Relaxed structures: Fm-3m ScSe(100) on Fm-3m Cu(100)

2 cells of ScSe(100) on 5 of Cu(100), with [010] along [01-3]; the film is strained by +3.5% and +3.5% in the plane and −0.9% along its normal. The learned potential PET-MAD placed the film on the substrate, for up to three pairs of terminations. DFT then relaxed up to 6 Å on each side of the interface, with the rest of the substrate held and the rest of the film rigid, and the same atoms of each slab alone.

The interface (35 Cu, 10 Sc and 10 Se atoms), relaxed in r2SCAN+rVV10:
55
Lattice="2.5239 5.0479 0 -5.0479 2.5239 0 0 0 38.4" pbc="T T F"
Cu -2.524 2.523 7.325
Cu 0 2.523 7.325
Cu -2.524 5.047 7.325
Cu 0 5.047 7.325
Cu -2.524 7.57 7.325
Cu -1.263 1.261 9.043
Cu -3.787 3.784 9.043
Cu -1.263 3.784 9.043
Cu 1.261 3.784 9.043
Cu -1.263 6.308 9.043
Cu 0.001 0.001 10.821
Cu -2.523 2.525 10.821
Cu 0.001 2.525 10.821
Cu -2.523 5.049 10.821
Cu 0.001 5.049 10.821
Cu -1.262 1.262 12.575
Cu -3.786 3.786 12.575
Cu -1.262 3.786 12.575
Cu 1.262 3.786 12.575
Cu -1.262 6.31 12.575
Cu -2.524 2.534 14.348
Cu -0.01 2.524 14.348
Cu -2.513 5.048 14.348
Cu 0 5.038 14.348
Cu 0 0 14.368
Cu -1.291 1.294 16.113
Cu -3.753 3.816 16.113
Cu 1.231 3.756 16.113
Cu -1.231 6.278 16.113
Cu -1.261 3.786 16.196
Cu 0.001 0.001 17.662
Cu -0.03 2.485 17.949
Cu -2.563 2.555 17.949
Cu 0.04 5.017 17.949
Cu -2.492 5.088 17.948
Sc -1.262 3.787 20.238
Sc 2.522 5.044 20.161
Se -2.524 1.262 20.296
Se 1.261 2.522 20.296
Se 0 0.001 22.946
Sc -2.524 1.263 22.973
Sc 1.262 2.526 22.973
Se -1.262 3.787 22.967
Sc 0 0.001 25.678
Se -2.524 1.263 25.678
Se 1.262 2.525 25.678
Sc -1.262 3.787 25.678
Se -1.259 3.781 28.311
Se -2.521 7.567 28.311
Sc -2.516 1.258 28.42
Sc -3.778 5.044 28.42
Sc -1.254 3.78 30.864
Sc -2.515 7.566 30.864
Se -3.778 5.042 31.174
Se 0.008 6.304 31.174

The strained slab of Fm-3m ScSe(100) alone (10 Sc and 10 Se atoms), relaxed in r2SCAN+rVV10:
20
Lattice="2.5239 5.0479 0 -5.0479 2.5239 0 0 0 25.6" pbc="T T F"
Se -2.514 1.271 7.237
Se -3.777 5.055 7.237
Sc -5.04 2.528 7.605
Sc -1.251 3.798 7.605
Sc -2.52 1.269 10.025
Sc -3.777 5.061 10.025
Se 0.007 0.013 10.17
Se -1.257 3.794 10.17
Sc 0.003 0.018 12.805
Se -2.521 1.279 12.805
Se 1.264 2.541 12.805
Sc -1.259 3.803 12.805
Se 0.005 0.012 15.439
Se -1.257 3.798 15.439
Sc -2.514 1.275 15.547
Sc -3.776 5.061 15.547
Sc -5.037 2.535 17.991
Sc -1.251 3.796 17.991
Se -2.514 1.273 18.301
Se -3.775 5.059 18.301
